Relaxed structures from a DFT study of SiH3SiH2 adsorbed on Si-terminated tetragonal MoSi2(112) precovered with 16.9 Si per nm²

They can include metastable forms and reference structures, such as a clean host or a free molecule. Learned potentials proposed many of the starting structures, and made any amorphous part.

A slab (H5Mo24Si83), relaxed in rev-vdW-DF2 with the first 48 atoms held:
112
Lattice="12.8556 0 0 -3.222 9.6417 0 0 0 27.5" pbc="T T F"
Si 3.178 3.18 6
Si 9.606 3.18 6
Si -0.039 6.394 6
Si 6.389 6.394 6
Si 3.172 9.608 6
Si 9.6 9.608 6
Si 5.609 2.397 6.673
Si 12.036 2.397 6.673
Si 2.392 5.611 6.673
Si 8.82 5.611 6.673
Si -0.825 8.825 6.673
Si 5.603 8.825 6.673
Mo 1.581 1.583 7.321
Mo 8.009 1.583 7.321
Mo 4.793 4.797 7.321
Mo 11.22 4.797 7.321
Mo 1.576 8.011 7.321
Mo 8.004 8.011 7.321
Si 3.982 0.769 7.968
Si 10.41 0.769 7.968
Si 0.765 3.983 7.968
Si 7.193 3.983 7.968
Si 3.977 7.197 7.968
Si 10.404 7.197 7.968
Si 3.196 3.199 8.641
Si 9.624 3.199 8.641
Si -0.02 6.413 8.641
Si 6.407 6.413 8.641
Si 3.191 9.627 8.641
Si 9.619 9.627 8.641
Mo 5.597 2.385 9.289
Mo 12.024 2.385 9.289
Mo 2.38 5.599 9.289
Mo 8.808 5.599 9.289
Mo -0.836 8.813 9.289
Mo 5.591 8.813 9.289
Si 1.57 1.571 9.937
Si 7.997 1.571 9.937
Si 4.781 4.785 9.937
Si 11.209 4.785 9.937
Si 1.564 7.999 9.937
Si 7.992 7.999 9.937
Si 4 0.787 10.609
Si 10.428 0.787 10.609
Si 0.784 4.001 10.609
Si 7.212 4.001 10.609
Si 3.995 7.215 10.609
Si 10.423 7.215 10.609
Mo 3.194 3.196 11.325
Mo 9.602 3.177 11.291
Mo -0.005 6.382 11.318
Mo 6.41 6.422 11.315
Mo 3.162 9.617 11.285
Mo 9.62 9.636 11.275
Si 5.579 2.403 11.883
Si 12.007 2.41 11.895
Si 2.383 5.602 11.887
Si -0.809 8.784 11.896
Si 5.586 8.814 11.922
Si 8.84 5.578 11.982
Si 1.601 1.585 12.488
Si 1.632 7.971 12.538
Si 8.01 8.079 12.47
Si 7.992 1.59 12.6
Si 4.807 4.836 12.593
Si 11.157 4.787 12.727
Mo 10.385 0.838 13.231
Mo 7.128 3.966 13.209
Mo 4.011 7.229 13.225
Mo -2.353 7.262 13.204
Mo 4.048 0.725 13.306
Mo 0.821 3.937 13.323
Si 6.78 6.383 13.817
Si 3.181 9.517 13.791
Si 9.452 9.56 13.811
Si 3.176 3.104 13.897
Si 9.457 3.183 13.857
Si 0.036 6.429 13.875
Si 2.715 5.417 14.498
Si -1.178 9.26 14.479
Si 6.024 2.085 14.57
Si 11.625 2.932 14.586
Si 5.443 9.349 14.693
Si 8.727 7.345 15.023
Si 1.123 1.987 15.157
Si 1.065 8.387 15.155
Si 6.065 4.627 15.464
Si 11.075 0.029 15.622
Si 5.377 6.909 15.642
Si -1.694 6.452 15.659
Si 0.367 4.867 15.837
Si 3.433 1.507 15.875
Si 8.23 3.855 15.901
Si 3.146 7.575 16.002
Si 3.914 3.873 16.175
Si -0.905 8.486 16.684
Si 6.984 2.029 16.782
Si 11.645 3.446 16.94
Si 4.48 9.446 16.899
Si -0.307 1.25 16.991
Si 2.364 5.513 17.018
Si 9.84 5.1 17.099
Si 6.586 8.307 17.109
Si 8.872 7.331 17.462
Si -2.538 9.114 18.356
Si 6.032 2.732 18.82
H 5.783 4.213 18.802
H 2.874 2.098 18.878
H 4.259 0.109 19.16
Si 4.113 1.552 19.515
H 7.105 2.477 19.842
H 3.98 1.677 21

A slab (H5Mo24Si83), relaxed in rev-vdW-DF2 with the first 48 atoms held:
112
Lattice="12.8556 0 0 -3.222 9.6417 0 0 0 27.5" pbc="T T F"
Si 3.178 3.18 6
Si 9.606 3.18 6
Si -0.039 6.394 6
Si 6.389 6.394 6
Si 3.172 9.608 6
Si 9.6 9.608 6
Si 5.609 2.397 6.673
Si 12.036 2.397 6.673
Si 2.392 5.611 6.673
Si 8.82 5.611 6.673
Si -0.825 8.825 6.673
Si 5.603 8.825 6.673
Mo 1.581 1.583 7.321
Mo 8.009 1.583 7.321
Mo 4.793 4.797 7.321
Mo 11.22 4.797 7.321
Mo 1.576 8.011 7.321
Mo 8.004 8.011 7.321
Si 3.982 0.769 7.968
Si 10.41 0.769 7.968
Si 0.765 3.983 7.968
Si 7.193 3.983 7.968
Si 3.977 7.197 7.968
Si 10.404 7.197 7.968
Si 3.196 3.199 8.641
Si 9.624 3.199 8.641
Si -0.02 6.413 8.641
Si 6.407 6.413 8.641
Si 3.191 9.627 8.641
Si 9.619 9.627 8.641
Mo 5.597 2.385 9.289
Mo 12.024 2.385 9.289
Mo 2.38 5.599 9.289
Mo 8.808 5.599 9.289
Mo -0.836 8.813 9.289
Mo 5.591 8.813 9.289
Si 1.57 1.571 9.937
Si 7.997 1.571 9.937
Si 4.781 4.785 9.937
Si 11.209 4.785 9.937
Si 1.564 7.999 9.937
Si 7.992 7.999 9.937
Si 4 0.787 10.609
Si 10.428 0.787 10.609
Si 0.784 4.001 10.609
Si 7.212 4.001 10.609
Si 3.995 7.215 10.609
Si 10.423 7.215 10.609
Mo 3.181 3.184 11.291
Mo 9.6 3.179 11.285
Mo -0.012 6.389 11.301
Mo 6.416 6.424 11.293
Mo 3.162 9.63 11.272
Mo 9.621 9.634 11.277
Si 5.573 2.412 11.892
Si 12.023 2.411 11.899
Si 2.378 5.604 11.92
Si -0.817 8.787 11.925
Si 5.596 8.825 11.925
Si 8.83 5.583 11.997
Si 1.632 7.977 12.493
Si 8.021 8.091 12.477
Si 1.6 1.593 12.567
Si 7.992 1.604 12.6
Si 4.779 4.826 12.607
Si 11.154 4.781 12.729
Mo 10.402 0.852 13.223
Mo 7.103 3.987 13.221
Mo -2.367 7.242 13.197
Mo 4.009 7.251 13.161
Mo 4.049 0.732 13.306
Mo 0.811 3.958 13.285
Si 6.695 6.418 13.792
Si 3.189 9.57 13.77
Si 9.524 9.588 13.831
Si 3.208 3.156 13.855
Si 9.441 3.197 13.87
Si 0.029 6.372 13.885
Si 11.631 2.927 14.54
Si 5.947 2.17 14.637
Si 2.905 5.393 14.551
Si -1.14 9.296 14.553
Si 5.376 9.441 14.679
Si 8.708 7.359 14.989
Si 1.237 8.274 14.978
Si 1.208 2.538 15.448
Si 5.996 4.669 15.49
Si 11.068 0.061 15.579
Si 5.196 6.965 15.592
Si -1.714 6.529 15.658
Si 3.434 1.603 15.774
Si 8.176 3.828 15.872
Si 0.488 4.889 15.988
Si 3.051 7.629 16.422
Si -0.692 8.475 16.716
Si -0.355 1.353 16.905
Si 6.844 2.118 16.886
Si 11.594 3.538 16.918
Si 4.422 9.547 16.95
Si 4.686 3.296 16.977
Si 9.783 5.117 17.017
Si 2.61 5.312 16.961
Si 6.506 8.354 17.018
Si 8.712 7.258 17.432
Si -2.625 9.077 17.973
H 2.157 2.633 19.042
H 3.974 1.069 19.426
Si 2.704 1.614 19.995
Si -2.085 9.516 20.21
H -1.483 8.329 20.894
H -0.063 0.321 20.988
H 3.002 2.291 21.294

A slab (H5Mo24Si83), relaxed in rev-vdW-DF2 with the first 48 atoms held:
112
Lattice="12.8556 0 0 -3.222 9.6417 0 0 0 27.5" pbc="T T F"
Si 3.178 3.18 6
Si 9.606 3.18 6
Si -0.039 6.394 6
Si 6.389 6.394 6
Si 3.172 9.608 6
Si 9.6 9.608 6
Si 5.609 2.397 6.673
Si 12.036 2.397 6.673
Si 2.392 5.611 6.673
Si 8.82 5.611 6.673
Si -0.825 8.825 6.673
Si 5.603 8.825 6.673
Mo 1.581 1.583 7.321
Mo 8.009 1.583 7.321
Mo 4.793 4.797 7.321
Mo 11.22 4.797 7.321
Mo 1.576 8.011 7.321
Mo 8.004 8.011 7.321
Si 3.982 0.769 7.968
Si 10.41 0.769 7.968
Si 0.765 3.983 7.968
Si 7.193 3.983 7.968
Si 3.977 7.197 7.968
Si 10.404 7.197 7.968
Si 3.196 3.199 8.641
Si 9.624 3.199 8.641
Si -0.02 6.413 8.641
Si 6.407 6.413 8.641
Si 3.191 9.627 8.641
Si 9.619 9.627 8.641
Mo 5.597 2.385 9.289
Mo 12.024 2.385 9.289
Mo 2.38 5.599 9.289
Mo 8.808 5.599 9.289
Mo -0.836 8.813 9.289
Mo 5.591 8.813 9.289
Si 1.57 1.571 9.937
Si 7.997 1.571 9.937
Si 4.781 4.785 9.937
Si 11.209 4.785 9.937
Si 1.564 7.999 9.937
Si 7.992 7.999 9.937
Si 4 0.787 10.609
Si 10.428 0.787 10.609
Si 0.784 4.001 10.609
Si 7.212 4.001 10.609
Si 3.995 7.215 10.609
Si 10.423 7.215 10.609
Mo 3.181 3.184 11.291
Mo 9.6 3.179 11.285
Mo -0.012 6.389 11.301
Mo 6.415 6.424 11.294
Mo 3.162 9.629 11.272
Mo 9.621 9.634 11.277
Si 5.573 2.412 11.892
Si 12.024 2.411 11.899
Si 2.378 5.604 11.92
Si -0.817 8.787 11.925
Si 5.596 8.825 11.925
Si 8.831 5.583 11.997
Si 1.632 7.977 12.493
Si 8.021 8.091 12.477
Si 1.599 1.594 12.567
Si 7.992 1.604 12.6
Si 4.779 4.826 12.608
Si 11.155 4.781 12.729
Mo 10.402 0.853 13.224
Mo 7.104 3.987 13.221
Mo -2.366 7.242 13.197
Mo 4.008 7.251 13.162
Mo 4.049 0.733 13.305
Mo 0.811 3.959 13.285
Si 6.695 6.418 13.792
Si 3.189 9.569 13.77
Si 9.524 9.587 13.831
Si 3.208 3.158 13.855
Si 9.441 3.197 13.87
Si 0.029 6.373 13.885
Si 11.631 2.928 14.541
Si 5.947 2.169 14.637
Si 2.903 5.393 14.552
Si -1.14 9.298 14.554
Si 5.376 9.444 14.679
Si 8.709 7.357 14.989
Si 1.235 8.275 14.978
Si 1.208 2.54 15.448
Si 5.996 4.669 15.49
Si 11.07 0.061 15.579
Si 5.198 6.965 15.592
Si -1.713 6.528 15.659
Si 3.435 1.605 15.773
Si 8.176 3.828 15.872
Si 0.487 4.891 15.989
Si 3.052 7.63 16.418
Si -0.693 8.476 16.716
Si -0.355 1.354 16.905
Si 6.845 2.118 16.885
Si 11.593 3.539 16.919
Si 4.423 9.548 16.95
Si 4.688 3.296 16.98
Si 9.783 5.118 17.017
Si 2.61 5.315 16.962
Si 6.507 8.355 17.017
Si 8.713 7.26 17.431
Si -2.625 9.078 17.974
H 2.125 2.643 19.075
H 3.956 1.092 19.443
Si 2.683 1.622 20.019
Si -2.092 9.51 20.215
H -1.483 8.321 20.891
H -0.075 0.299 20.993
H 2.978 2.289 21.323

A slab (H5Mo24Si83), relaxed in rev-vdW-DF2 with the first 48 atoms held:
112
Lattice="12.8556 0 0 -3.222 9.6417 0 0 0 27.5" pbc="T T F"
Si 3.178 3.18 6
Si 9.606 3.18 6
Si -0.039 6.394 6
Si 6.389 6.394 6
Si 3.172 9.608 6
Si 9.6 9.608 6
Si 5.609 2.397 6.673
Si 12.036 2.397 6.673
Si 2.392 5.611 6.673
Si 8.82 5.611 6.673
Si -0.825 8.825 6.673
Si 5.603 8.825 6.673
Mo 1.581 1.583 7.321
Mo 8.009 1.583 7.321
Mo 4.793 4.797 7.321
Mo 11.22 4.797 7.321
Mo 1.576 8.011 7.321
Mo 8.004 8.011 7.321
Si 3.982 0.769 7.968
Si 10.41 0.769 7.968
Si 0.765 3.983 7.968
Si 7.193 3.983 7.968
Si 3.977 7.197 7.968
Si 10.404 7.197 7.968
Si 3.196 3.199 8.641
Si 9.624 3.199 8.641
Si -0.02 6.413 8.641
Si 6.407 6.413 8.641
Si 3.191 9.627 8.641
Si 9.619 9.627 8.641
Mo 5.597 2.385 9.289
Mo 12.024 2.385 9.289
Mo 2.38 5.599 9.289
Mo 8.808 5.599 9.289
Mo -0.836 8.813 9.289
Mo 5.591 8.813 9.289
Si 1.57 1.571 9.937
Si 7.997 1.571 9.937
Si 4.781 4.785 9.937
Si 11.209 4.785 9.937
Si 1.564 7.999 9.937
Si 7.992 7.999 9.937
Si 4 0.787 10.609
Si 10.428 0.787 10.609
Si 0.784 4.001 10.609
Si 7.212 4.001 10.609
Si 3.995 7.215 10.609
Si 10.423 7.215 10.609
Mo 3.181 3.184 11.291
Mo 9.6 3.179 11.286
Mo -0.012 6.389 11.301
Mo 6.416 6.424 11.293
Mo 3.162 9.63 11.271
Mo 9.62 9.634 11.277
Si 5.573 2.413 11.892
Si 12.023 2.412 11.899
Si 2.378 5.604 11.921
Si -0.818 8.787 11.924
Si 5.596 8.826 11.925
Si 8.829 5.583 11.997
Si 1.633 7.979 12.491
Si 8.02 8.091 12.478
Si 1.598 1.594 12.568
Si 7.991 1.603 12.601
Si 4.779 4.826 12.605
Si 11.154 4.781 12.729
Mo 10.401 0.853 13.227
Mo 7.101 3.987 13.223
Mo -2.366 7.242 13.197
Mo 4.01 7.249 13.159
Mo 4.049 0.734 13.303
Mo 0.81 3.959 13.286
Si 6.686 6.418 13.791
Si 3.189 9.567 13.77
Si 9.523 9.586 13.832
Si 3.206 3.159 13.854
Si 9.44 3.198 13.87
Si 0.031 6.375 13.882
Si 11.629 2.928 14.543
Si -1.139 9.303 14.547
Si 5.947 2.165 14.638
Si 2.905 5.395 14.555
Si 5.376 9.443 14.682
Si 8.705 7.351 14.979
Si 1.241 8.274 14.977
Si 1.205 2.541 15.45
Si 5.986 4.666 15.496
Si 11.076 0.068 15.586
Si 5.185 6.963 15.59
Si -1.704 6.529 15.658
Si 3.432 1.606 15.768
Si 8.172 3.831 15.87
Si 0.482 4.897 15.985
Si 3.046 7.633 16.438
Si -0.69 8.489 16.704
Si -0.357 1.367 16.926
Si 6.851 2.114 16.882
Si 11.587 3.55 16.919
Si 4.691 3.28 16.992
Si 9.775 5.125 17.012
Si 2.601 5.314 16.964
Si 6.507 8.351 17.008
Si 4.425 9.544 16.958
Si 8.711 7.268 17.413
Si -2.62 9.077 17.972
H -0.173 6.495 19.467
Si -2.031 8.957 20.241
H 2.236 0.354 20.513
H 10.599 5.8 20.491
Si -1.149 6.801 20.559
H 9.665 9.193 21.159
H -0.457 6.664 21.877
